Relaxed crystal structures

Ca3Al2N4 (C2/c), relaxed in PBE:
{"group": "C2/c", "cell": {"a": 10.604, "b": 8.292, "c": 5.54, "beta": 92.12}, "sites": [["Ca", "4e", 0, 0.1007, 0.25], ["Ca", "8f", 0.1159, 0.3619, 0.5482], ["Al", "8f", 0.2049, 0.1187, 0.9117], ["N", "8f", 0.1216, 0.3191, 0.0181], ["N", "8f", 0.163, 0.0739, 0.5809]]}

Ca2NbN3 (Cmc21), relaxed in PBE:
{"group": "Cmc2_1", "cell": {"a": 11.372, "b": 6.729, "c": 5.146}, "sites": [["Ca", "8b", 0.1643, 0.3355, 0.96], ["Nb", "4a", 0, 0.1595, 0.4921], ["N", "8b", 0.1427, 0.3092, 0.435], ["N", "4a", 0, 0.1269, 0.8727]]}

Ca2ReN3 (Cmc21), relaxed in PBE:
{"group": "Cmc2_1", "cell": {"a": 11.16, "b": 6.595, "c": 5.225}, "sites": [["Ca", "8b", 0.1536, 0.3024, 0.96], ["Re", "4a", 0, 0.1992, 0.4752], ["N", "8b", 0.1441, 0.3335, 0.4473], ["N", "4a", 0, 0.0701, 0.8123]]}

Ca2ReN3 (C2/c), no spin, relaxed in PBE:
{"group": "C2/c", "cell": {"a": 10.218, "b": 6.184, "c": 8.912, "beta": 119.03}, "sites": [["Ca", "8f", 0.2239, 0.4624, 0.8562], ["Re", "4e", 0, 0.0564, 0.25], ["N", "4e", 0, 0.3442, 0.25], ["N", "8f", 0.1785, 0.9204, 0.3309]]}

Ca2MnN3 (C2/c), relaxed in PBE:
{"group": "C2/c", "cell": {"a": 9.782, "b": 6.016, "c": 8.842, "beta": 119.39}, "sites": [["Ca", "8f", 0.2307, 0.4727, 0.862], ["Mn", "4e", 0, 0.0469, 0.25], ["N", "4e", 0, 0.3205, 0.25], ["N", "8f", 0.1724, 0.9159, 0.3287]]}

NaCa3VN4 (P-1), relaxed in PBE:
{"group": "P-1", "cell": {"a": 6.67, "b": 5.933, "c": 8.924, "alpha": 70.84, "beta": 76.42, "gamma": 55.99}, "sites": [["V", "2i", 0.7317, 0.1728, 0.2405], ["Ca", "2i", 0.2687, 0.2827, 0.9232], ["Ca", "2i", 0.2342, 0.7022, 0.1227], ["Na", "2i", 0.2244, 0.0465, 0.3315], ["Ca", "2i", 0.7371, 0.5422, 0.4843], ["N", "2i", 0.9603, 0.2202, 0.0994], ["N", "2i", 0.532, 0.1823, 0.1227], ["N", "2i", 0.5471, 0.5007, 0.3079], ["N", "2i", 0.8994, 0.8354, 0.3854]]}

NaCa3NbN4 (P-1), no spin, relaxed in PBE:
{"group": "P-1", "cell": {"a": 6.242, "b": 6.236, "c": 8.718, "alpha": 72.61, "beta": 80.91, "gamma": 64.82}, "sites": [["Nb", "2i", 0.7866, 0.136, 0.2385], ["Ca", "2i", 0.243, 0.2304, -0.0411], ["Ca", "2i", 0.2741, 0.5535, 0.1654], ["Na", "2i", 0.2999, 0.0489, 0.385], ["Ca", "2i", 0.7786, 0.4848, 0.4441], ["N", "2i", 0.985, 0.3281, 0.1822], ["N", "2i", 0.6021, 0.1876, 0.057], ["N", "2i", 0.541, 0.3021, 0.3846], ["N", "2i", 0.9562, 0.78, 0.3307]]}
